Relaxed structures from a DFT study of interstitial O in amorphous In-Ga-Zn oxide (In:Ga:Zn = 4:1:1)

They can include metastable forms and reference structures, such as a clean host or a free molecule. Learned potentials proposed many of the starting structures, and made any amorphous part.

A periodic cell (Ga12In48O103Zn12, charge -1, net moment 1 μB), relaxed in HSE06:
175
Lattice="13.1748 0 0 0 13.1748 0 0 0 13.1748" pbc="T T T"
O 4.517 0.852 0.063
In 9 4.97 0.249
O 1.902 10.61 0.184
Zn 9.107 1.643 0.304
O 10.238 3.283 0.44
Ga 1.416 6.921 0.448
In 4.469 4.904 0.526
O 12.602 8.698 0.682
Ga 11.46 10.18 0.662
In 0.689 4.192 0.856
O 1.704 2.342 1.02
O 9.816 6.813 0.976
O 9.686 10.091 1.01
Zn 0.798 12.05 1.036
Ga 5.82 1.829 1.104
O 2.434 5.414 1.067
O 3.975 8.457 1.25
Ga 2.984 9.969 1.57
O 4.393 11.191 1.579
O 7.541 8.273 1.672
O 5.415 3.487 1.756
O 7.611 11.924 1.933
O 12.455 10.947 1.997
O 1.367 7.612 2.118
In 11.118 2.485 2.244
O 8.154 4.931 2.208
O 4.879 6.114 2.227
O 9.028 1.873 2.362
In 5.636 8.148 2.542
Ga 0.267 9.101 2.476
O 1.591 12.922 2.532
O 5.834 0.811 2.628
O 12.844 3.696 2.625
O 12.239 0.885 2.791
In 8.763 6.891 2.833
In 8.617 10.304 2.836
In 1.131 1.702 2.946
In 2.931 6.624 3.046
O 1.831 10.06 2.977
In 6.227 4.776 3.204
In 5.688 11.756 3.177
In 8.211 0.376 3.43
O 3.103 2.319 3.532
Zn 8.928 3.673 3.525
In 11.739 12.224 3.537
O 6.495 9.833 3.577
Ga 4.46 1.151 3.897
O 9.346 8.677 3.885
O 9.713 11.951 3.853
O 12.626 8.581 4.024
O 6.82 6.896 4.06
O 4.138 7.94 4.236
In 1.938 11.832 4.239
O 10.613 3.122 4.261
O 4.04 12.531 4.26
O 9.876 5.975 4.366
O 1.96 5.532 4.483
O 6.936 12.564 4.697
In 12.449 3.993 4.756
O 7.543 4.117 4.752
O 4.79 4.732 4.844
O 13.056 11.501 4.86
O 0.785 2.54 4.958
In 2.887 3.693 5.023
In 11.197 7.388 4.979
In 7.534 8.641 5.114
O 5.29 1.984 5.271
O 8.716 1.096 5.484
O 2.041 0.246 5.722
In 5.191 6.551 5.71
O 12.461 5.763 5.814
In 0.156 9.649 5.768
O 2.195 10.396 5.841
Zn 8.967 12.134 5.838
Zn 8.574 5.586 5.887
In 3.858 9.211 5.947
Zn 6.085 3.66 5.985
O 8.136 10.323 6.108
In 6.661 0.826 6.366
Ga 0.703 1.278 6.387
In 9.892 2.469 6.391
In 1.52 6.167 6.549
O 5.925 8.407 6.484
O 11.397 8.78 6.473
O 8.71 7.567 6.604
O 4.809 10.907 6.616
O 11.851 3.105 6.737
In 3.54 12.537 6.809
O 12.325 0.434 6.929
O 2.557 4.35 6.903
O 3.562 7.291 6.921
O 6.656 5.642 7.032
O 0.832 8.043 7.008
O 9.342 4.323 7.245
O 10.253 11.493 7.267
In 9.601 9.458 7.362
O 7.699 12.596 7.487
O 6.663 2.725 7.596
In 6.599 10.862 7.556
O 5.015 0.444 7.651
In 11.751 4.847 7.825
O 13.151 10.313 7.931
O 1.006 1.974 8.077
In 7.162 7.504 8.065
In 12.016 12.008 8.213
O 9.995 1.377 8.354
O 0.592 5.49 8.414
In 12.388 8.205 8.366
O 2.35 12.103 8.468
Zn 5.041 2.107 8.601
In 7.632 4.342 8.571
O 11.161 6.542 8.645
Ga 1.659 10.396 8.647
In 12.136 1.791 8.661
Ga 3.912 7.746 8.722
Zn 9.188 12.562 8.68
In 1.766 3.711 8.785
O 3.244 9.47 8.802
O 7.728 9.478 8.753
O 10.491 8.929 9.183
O 3.615 3.027 9.434
O 8.138 6.29 9.539
O 5.6 7.806 9.482
O 11.922 3.623 9.566
O 3.051 6.471 9.607
O 5.931 11.386 9.606
O 12.789 0.102 9.822
O 10.599 11.904 9.946
Ga 9.174 1.679 10.002
O 5.93 4.624 9.952
Zn 4.018 10.859 9.987
In 9.994 6.87 10.243
O 8.195 0.15 10.289
O 8.335 3.244 10.255
O 13.163 8.096 10.349
In 1.641 12.869 10.321
In 1.115 6.405 10.388
O 1.234 10.781 10.427
O 5.633 1.46 10.473
Ga 6.407 12.977 10.505
In 3.866 4.784 10.594
In 6.66 9.633 10.655
In 10.293 10.082 10.836
O 1.743 4.534 10.86
In 6.502 6.307 11.058
O 3.601 12.429 11.059
O 1.949 1.502 11.234
O 10.599 1.661 11.159
Zn 3.834 1.763 11.322
In 6.597 3.145 11.483
In 11.297 3.593 11.539
In 11.484 12.962 11.627
O 4.73 9.815 11.668
O 10.393 5.436 11.768
O 7.237 8.014 11.805
O 8.418 10.358 11.754
O 10.361 8.19 11.851
In 0.667 9.517 11.913
O 4.601 6.302 12.109
O 11.876 10.741 12.133
O 4.538 3.476 12.174
O 2.011 7.843 12.182
O 6.356 12.307 12.259
Zn 4.024 8.155 12.415
O 7.193 4.931 12.513
Ga 0.904 1.631 12.7
O 12.835 2.98 12.694
In 4.418 11.716 12.782
O 0.084 13.163 12.77
O 7.226 1.903 13.098
O 13.107 5.954 13.121
Zn 11.48 6.987 13.098
In 8.69 8.469 13.149
In 8.217 11.947 13.086
O 9.909 13.063 13.143

A periodic cell (Ga12In48O103Zn12, charge -2), relaxed in r2SCAN:
175
Lattice="13.1748 0 0 0 13.1748 0 0 0 13.1748" pbc="T T T"
O 4.365 0.782 0.193
In 8.987 4.98 0.233
O 1.917 10.627 0.192
Zn 9.031 1.659 0.352
O 10.205 3.266 0.372
In 4.484 4.87 0.535
Ga 1.412 6.955 0.456
O 12.601 8.688 0.7
Ga 11.497 10.186 0.653
In 0.688 4.214 0.799
O 1.706 2.38 1
O 9.83 6.813 0.983
O 9.727 10.102 1.025
Zn 0.822 12.07 1.027
Ga 5.671 1.713 1.059
O 2.437 5.438 1.056
O 3.909 8.379 1.293
Ga 2.993 9.959 1.574
O 4.451 11.102 1.621
O 5.41 3.419 1.749
O 7.545 8.281 1.676
O 7.61 11.932 1.915
O 12.485 10.972 1.989
In 11.129 2.499 2.197
O 8.158 4.908 2.213
O 4.911 6.082 2.246
O 1.302 7.574 2.151
O 9.051 1.895 2.366
Ga 0.256 9.103 2.481
O 1.623 12.915 2.522
O 12.809 3.767 2.578
In 5.631 8.141 2.553
O 5.889 0.804 2.677
O 12.266 0.897 2.744
In 8.745 6.878 2.833
In 8.628 10.31 2.835
In 1.16 1.703 2.92
In 2.937 6.631 3.026
O 1.838 10.04 2.999
In 6.222 4.688 3.207
In 5.684 11.736 3.231
In 8.157 0.412 3.416
O 3.13 2.342 3.496
In 11.725 12.25 3.52
Zn 8.99 3.737 3.566
O 6.522 9.819 3.594
Ga 4.476 1.172 3.889
O 9.369 8.656 3.897
O 9.7 11.961 3.851
O 12.577 8.609 4.018
O 6.823 6.885 4.082
In 1.922 11.835 4.248
O 10.646 3.101 4.266
O 4.137 7.943 4.259
O 4.026 12.558 4.282
O 9.847 5.925 4.374
O 1.941 5.528 4.455
In 12.471 4.043 4.725
O 6.951 12.542 4.735
O 7.544 4.07 4.772
O 0.777 2.555 4.919
O 4.79 4.7 4.872
O 13.037 11.53 4.87
In 2.867 3.684 5.023
In 11.127 7.412 4.977
In 7.535 8.631 5.132
O 5.257 1.971 5.321
O 8.711 1.094 5.48
O 2.022 0.307 5.679
In 5.2 6.545 5.705
O 12.442 5.809 5.81
In 0.118 9.659 5.76
Zn 8.947 12.131 5.826
Zn 8.555 5.569 5.917
O 2.165 10.419 5.905
Zn 6.078 3.653 6.031
In 3.834 9.206 6.017
O 8.137 10.317 6.117
In 6.682 0.834 6.407
Ga 0.677 1.316 6.387
In 9.937 2.45 6.37
In 1.498 6.18 6.537
O 5.92 8.415 6.528
O 11.394 8.788 6.488
O 4.844 10.949 6.473
O 8.722 7.553 6.616
O 11.898 3.116 6.732
In 3.587 12.601 6.723
O 12.284 0.468 6.903
O 2.408 4.321 6.881
O 3.559 7.23 6.93
O 6.675 5.627 7.037
O 0.865 8.079 6.995
O 10.257 11.499 7.246
O 9.37 4.314 7.26
In 9.594 9.463 7.391
O 7.699 12.568 7.507
O 6.675 2.712 7.633
In 6.561 10.833 7.562
O 5.042 0.431 7.71
In 11.731 4.862 7.81
O 13.155 10.307 7.951
O 0.993 1.935 8.113
In 7.163 7.506 8.099
In 12.031 12.017 8.179
O 9.969 1.372 8.328
O 2.299 12.18 8.319
O 0.561 5.574 8.448
In 12.42 8.188 8.37
Ga 1.734 10.432 8.486
Zn 4.994 2.109 8.635
In 7.653 4.327 8.608
O 11.113 6.566 8.601
O 3.329 9.487 8.648
In 12.106 1.779 8.712
Ga 3.904 7.714 8.733
Zn 9.185 12.53 8.685
In 1.673 3.728 8.817
O 7.74 9.481 8.79
O 10.516 8.935 9.195
O 3.599 3.158 9.276
O 5.586 7.774 9.505
O 12.002 3.66 9.566
O 8.142 6.28 9.564
O 5.845 11.343 9.559
O 3.02 6.492 9.669
O 12.841 0.052 9.814
O 10.606 11.922 9.936
Ga 9.152 1.641 9.993
O 5.949 4.598 9.974
Zn 3.911 10.753 10.128
In 10.001 6.9 10.246
In 1.735 12.942 10.199
O 8.157 0.126 10.289
O 8.38 3.235 10.316
O 13.139 8.128 10.377
O 1.509 10.753 10.354
Ga 6.334 12.945 10.446
O 5.597 1.451 10.48
In 1.082 6.409 10.476
In 3.846 4.742 10.597
In 6.647 9.718 10.734
In 10.337 10.094 10.841
O 1.708 4.516 10.914
O 10.7 1.637 10.998
O 3.654 12.474 11.029
In 6.478 6.315 11.07
O 1.996 1.566 11.189
In 6.587 3.108 11.507
In 11.272 3.589 11.519
Zn 3.889 1.578 11.622
In 11.533 12.971 11.625
O 4.68 9.804 11.72
O 10.389 5.451 11.761
O 7.222 8.033 11.823
O 8.482 10.349 11.778
O 10.395 8.204 11.871
In 0.735 9.576 11.851
O 4.583 6.288 12.125
O 11.951 10.756 12.119
O 6.388 12.094 12.129
O 4.521 3.441 12.178
O 2.018 7.866 12.185
Zn 4.028 8.135 12.431
O 7.148 4.922 12.548
Ga 0.944 1.647 12.663
O 12.803 2.946 12.691
O 0.129 -0.001 12.765
In 4.428 11.9 12.876
O 13.128 5.982 13.021
O 7.17 1.802 13.1
Zn 11.494 7.008 13.101
In 8.222 12.004 13.05
O 9.93 13.122 13.119
In 8.706 8.494 13.15

A periodic cell (Ga12In48O103Zn12, charge -2), relaxed in HSE06:
175
Lattice="13.1748 0 0 0 13.1748 0 0 0 13.1748" pbc="T T T"
O 4.404 0.812 0.195
In 8.993 4.962 0.243
O 1.845 10.583 0.216
Zn 9.057 1.646 0.325
O 10.225 3.267 0.42
Ga 1.425 6.927 0.436
In 4.473 4.88 0.527
O 12.579 8.7 0.705
Ga 11.465 10.191 0.672
In 0.653 4.219 0.863
O 1.651 2.382 1.043
O 9.821 6.802 0.98
O 9.69 10.097 1.028
Zn 0.792 12.063 1.021
Ga 5.702 1.747 1.066
O 2.431 5.419 1.052
O 3.936 8.409 1.284
O 7.533 8.235 1.646
Ga 2.989 9.968 1.551
O 4.436 11.128 1.601
O 5.404 3.45 1.751
O 7.618 11.921 1.932
O 12.451 10.968 2.004
O 1.333 7.597 2.112
In 11.109 2.489 2.235
O 8.152 4.917 2.208
O 4.895 6.097 2.227
O 9.038 1.87 2.37
In 5.645 8.139 2.539
Ga 0.27 9.108 2.472
O 1.584 12.904 2.532
O 12.767 3.771 2.61
O 5.894 0.808 2.667
O 12.246 0.902 2.788
In 8.748 6.878 2.83
In 1.149 1.681 2.944
In 8.635 10.323 2.86
In 2.945 6.659 3.005
O 1.845 10.045 2.981
In 6.215 4.73 3.195
In 5.691 11.736 3.204
In 8.153 0.399 3.426
O 3.117 2.309 3.531
Zn 8.92 3.665 3.529
In 11.737 12.245 3.54
O 6.523 9.818 3.573
Ga 4.483 1.15 3.896
O 9.35 8.669 3.878
O 9.713 11.968 3.857
O 12.615 8.601 4.021
O 6.823 6.892 4.066
O 4.151 7.943 4.236
In 1.944 11.823 4.236
O 10.598 3.11 4.27
O 4.042 12.533 4.257
O 1.964 5.561 4.432
O 9.865 5.975 4.37
In 12.428 4.003 4.743
O 6.946 12.531 4.723
O 7.532 4.106 4.754
O 0.766 2.542 4.921
O 4.791 4.722 4.853
O 13.055 11.514 4.861
In 2.874 3.72 4.978
In 11.176 7.408 4.965
In 7.538 8.63 5.121
O 5.301 1.973 5.283
O 8.694 1.105 5.482
O 2.044 0.259 5.705
In 5.19 6.55 5.707
O 12.45 5.779 5.795
In 0.145 9.663 5.769
O 2.193 10.4 5.845
Zn 8.949 12.131 5.83
Zn 8.56 5.583 5.891
In 3.854 9.209 5.947
Zn 6.08 3.653 6.005
O 8.137 10.313 6.114
In 6.662 0.823 6.392
Ga 0.705 1.29 6.372
In 9.887 2.472 6.382
In 1.485 6.185 6.501
O 5.927 8.407 6.49
O 11.39 8.786 6.473
O 8.71 7.564 6.612
O 4.81 10.91 6.589
O 11.848 3.121 6.726
O 2.467 4.367 6.835
In 3.536 12.539 6.809
O 12.326 0.444 6.916
O 3.558 7.297 6.921
O 6.652 5.638 7.03
O 0.825 8.055 6.985
O 9.335 4.322 7.246
O 10.264 11.498 7.26
In 9.597 9.463 7.375
O 7.699 12.577 7.49
O 6.665 2.71 7.613
In 6.583 10.848 7.568
O 5.015 0.429 7.666
In 11.738 4.86 7.817
O 13.157 10.311 7.94
O 0.995 1.995 8.058
In 7.159 7.505 8.078
In 12.037 12.019 8.206
O 9.998 1.379 8.333
O 0.574 5.535 8.402
In 12.394 8.199 8.361
O 2.287 12.149 8.426
Zn 5.015 2.081 8.639
In 7.624 4.333 8.583
O 11.148 6.55 8.648
In 12.136 1.799 8.657
In 1.745 3.747 8.748
Ga 3.908 7.745 8.728
Ga 1.672 10.426 8.653
Zn 9.205 12.554 8.668
O 3.245 9.481 8.827
O 7.734 9.479 8.765
O 10.502 8.931 9.183
O 3.625 3.15 9.273
O 11.919 3.637 9.55
O 8.138 6.276 9.529
O 5.596 7.794 9.482
O 3.056 6.474 9.625
O 5.908 11.364 9.592
O 12.817 0.117 9.816
O 10.627 11.906 9.941
Ga 9.177 1.675 9.984
O 5.945 4.609 9.97
Zn 4.016 10.771 10.136
In 9.978 6.874 10.25
O 8.199 0.149 10.252
O 8.341 3.235 10.267
O 0.004 8.117 10.34
In 1.687 12.907 10.31
In 1.119 6.414 10.389
O 1.258 10.81 10.433
O 5.607 1.431 10.493
Ga 6.412 12.958 10.481
In 3.856 4.742 10.584
In 6.686 9.675 10.705
O 1.723 4.532 10.84
In 10.341 10.079 10.835
O 10.631 1.657 11.103
In 6.487 6.304 11.06
O 3.605 12.396 11.094
O 2.011 1.533 11.241
In 6.592 3.122 11.496
In 11.286 3.593 11.523
Zn 3.903 1.599 11.636
In 11.51 12.978 11.618
O 4.774 9.794 11.729
O 10.376 5.429 11.762
O 7.312 7.995 11.753
O 8.488 10.332 11.768
O 10.399 8.184 11.855
In 0.681 9.531 11.904
O 4.601 6.292 12.119
O 11.897 10.754 12.146
O 4.532 3.465 12.168
O 2.018 7.856 12.176
O 6.451 12.161 12.176
Zn 4.039 8.147 12.428
O 7.184 4.925 12.518
Ga 0.928 1.667 12.683
O 12.842 3.004 12.661
O 0.1 0.022 12.765
In 4.506 11.943 12.889
O 7.192 1.876 13.108
O 13.113 5.972 13.087
Zn 11.486 6.997 13.11
In 8.714 8.464 13.149
In 8.267 11.931 13.094
O 9.93 13.089 13.134

A periodic cell (Ga12In48O102Zn12), relaxed in r2SCAN:
174
Lattice="13.1748 0 0 0 13.1748 0 0 0 13.1748" pbc="T T T"
O 9.971 12.983 0.004
In 8.928 5.024 0.236
O 1.968 10.597 0.156
O 10.103 3.288 0.394
Ga 1.445 6.935 0.423
In 4.615 4.839 0.543
O 12.606 8.684 0.627
Ga 11.463 10.178 0.624
In 0.861 4.196 0.681
O 1.806 2.319 0.877
O 2.518 5.452 1.022
O 9.841 6.826 0.961
O 9.701 10.08 0.989
Zn 0.863 12.047 0.981
O 3.975 8.408 1.225
Ga 6.595 1.984 1.481
Ga 2.984 9.91 1.59
O 4.391 11.132 1.579
O 7.592 8.314 1.722
O 5.637 3.499 1.818
In 11.366 2.627 1.892
O 12.516 10.944 1.924
O 7.651 11.932 1.927
O 1.369 7.634 2.085
O 8.174 4.989 2.22
O 4.918 6.108 2.235
O 5.549 0.691 2.268
O 8.298 2.002 2.344
O 12.261 0.898 2.506
O 13.061 3.745 2.521
In 5.65 8.157 2.546
Ga 0.267 9.12 2.451
O 1.606 12.962 2.468
In 8.617 10.264 2.809
In 1.158 1.767 2.856
In 8.833 6.898 2.863
In 2.956 6.637 3.014
O 1.838 10.064 2.993
In 5.691 11.799 3.124
In 6.284 4.84 3.289
In 8.381 0.309 3.433
In 11.804 12.288 3.423
O 3.095 2.4 3.482
Zn 8.903 3.613 3.47
O 6.488 9.856 3.579
Ga 4.465 1.208 3.706
O 10.665 3.062 3.84
O 9.793 11.932 3.829
O 9.379 8.68 3.932
O 12.638 8.617 4.006
O 6.833 6.907 4.092
O 4.141 7.962 4.245
In 1.968 11.878 4.19
O 4.046 12.606 4.243
O 9.955 5.947 4.392
O 1.974 5.579 4.474
In 12.361 3.999 4.646
O 6.977 12.563 4.625
O 7.659 4.172 4.831
O 13.075 11.563 4.8
O 5.541 2.023 4.939
O 0.724 2.555 4.893
O 4.802 4.722 4.884
In 2.844 3.725 5.01
In 11.232 7.413 4.981
In 7.51 8.667 5.121
O 8.794 1.05 5.464
O 1.995 0.277 5.691
In 5.164 6.561 5.745
In 0.162 9.711 5.74
O 12.489 5.743 5.791
Zn 6.113 3.643 5.946
Zn 8.609 5.625 5.908
O 2.201 10.487 5.884
Zn 8.995 12.14 5.857
In 3.84 9.232 5.991
O 8.132 10.352 6.109
In 6.624 0.795 6.244
Ga 0.639 1.3 6.309
In 9.733 2.486 6.505
In 1.508 6.18 6.543
O 5.908 8.445 6.517
O 11.414 8.829 6.463
O 11.722 3.107 6.62
O 8.695 7.572 6.616
O 4.826 10.963 6.558
In 3.497 12.546 6.753
O 12.276 0.434 6.889
O 2.536 4.353 6.908
O 3.536 7.281 6.94
O 0.842 8.081 6.983
O 6.626 5.666 7.08
O 9.336 4.374 7.323
O 10.211 11.499 7.283
In 9.592 9.449 7.351
O 4.929 0.595 7.474
O 6.707 2.717 7.545
O 7.654 12.642 7.492
In 6.582 10.868 7.554
In 11.73 4.844 7.764
O 13.17 10.358 7.912
O 0.952 2.009 8
In 7.136 7.525 8.088
In 11.975 12.011 8.198
In 12.402 8.217 8.347
O 9.951 1.371 8.392
O 0.555 5.491 8.434
Zn 5.051 2.169 8.529
In 12.111 1.789 8.593
In 7.574 4.377 8.594
O 11.132 6.558 8.561
Ga 1.684 10.402 8.605
O 2.512 12.091 8.587
O 3.269 9.481 8.72
Zn 9.112 12.535 8.71
In 1.728 3.712 8.789
Ga 3.867 7.732 8.753
O 7.707 9.504 8.787
O 10.495 8.934 9.166
O 3.603 3.045 9.405
O 11.891 3.601 9.548
O 5.562 7.797 9.514
O 8.11 6.322 9.595
O 2.986 6.447 9.621
O 5.862 11.437 9.591
O 12.731 0.113 9.8
Zn 3.942 11.055 9.882
O 10.541 11.912 9.938
Ga 9.095 1.685 10.003
O 5.882 4.612 9.975
In 10.016 6.876 10.203
O 8.29 3.264 10.279
O 8.159 0.136 10.36
O 5.58 1.457 10.408
In 1.049 6.385 10.448
O 13.093 8.087 10.359
O 1.27 10.755 10.411
In 1.555 12.848 10.412
In 3.812 4.783 10.649
Ga 6.354 12.984 10.556
In 6.572 9.646 10.66
In 10.241 10.077 10.822
O 1.678 4.495 10.945
O 1.806 1.626 11.069
Zn 3.721 1.783 11.088
In 6.465 6.32 11.071
O 3.566 12.63 11.199
O 10.462 1.663 11.274
In 6.516 3.104 11.494
In 11.286 3.607 11.519
O 4.594 9.812 11.563
In 11.48 12.918 11.606
O 8.367 10.353 11.746
O 10.379 5.445 11.761
O 10.324 8.187 11.833
O 7.056 8.053 11.93
In 0.651 9.499 11.896
O 4.562 6.262 12.117
O 2.013 7.841 12.134
O 11.876 10.734 12.086
O 4.462 3.364 12.196
O 6.272 12.251 12.275
Zn 4.015 8.126 12.38
Ga 0.895 1.619 12.636
O 7.068 4.912 12.575
O 0.214 13.078 12.603
In 4.342 11.569 12.763
O 12.669 2.855 12.869
Zn 9.24 1.604 13.038
O 7.316 1.797 12.962
O 13.15 5.953 12.998
Zn 11.491 6.987 13.066
In 8.659 8.479 13.133
In 8.175 11.973 13.066
